Relaxed crystal structures

Ti6Al2O (Fm-3m), relaxed in r2SCAN:
{"group": "Fm-3m", "cell": {"a": 8.141}, "sites": [["Ti", "24e", 0.2593, 0, 0], ["Al", "8c", 0.25, 0.25, 0.25], ["O", "4a", 0, 0, 0]]}

Ti2Co6C (Fm-3m), relaxed in r2SCAN:
{"group": "Fm-3m", "cell": {"a": 7.236}, "sites": [["Ti", "8c", 0.25, 0.25, 0.25], ["Co", "24e", 0.2568, 0, 0], ["C", "4a", 0, 0, 0]]}

Ti6Sn2C (Fm-3m), relaxed in r2SCAN:
{"group": "Fm-3m", "cell": {"a": 8.371}, "sites": [["Ti", "24e", 0.256, 0, 0], ["Sn", "8c", 0.25, 0.25, 0.25], ["C", "4a", 0, 0, 0]]}

Ti6In2H (Fm-3m), relaxed in r2SCAN:
{"group": "Fm-3m", "cell": {"a": 8.348}, "sites": [["Ti", "24e", 0.2493, 0, 0], ["In", "8c", 0.25, 0.25, 0.25], ["H", "4a", 0, 0, 0]]}

Sc2Rh6B (Fm-3m), relaxed in r2SCAN:
{"group": "Fm-3m", "cell": {"a": 7.966}, "sites": [["Sc", "8c", 0.25, 0.25, 0.25], ["Rh", "24e", 0.2587, 0, 0], ["B", "4a", 0, 0, 0]]}
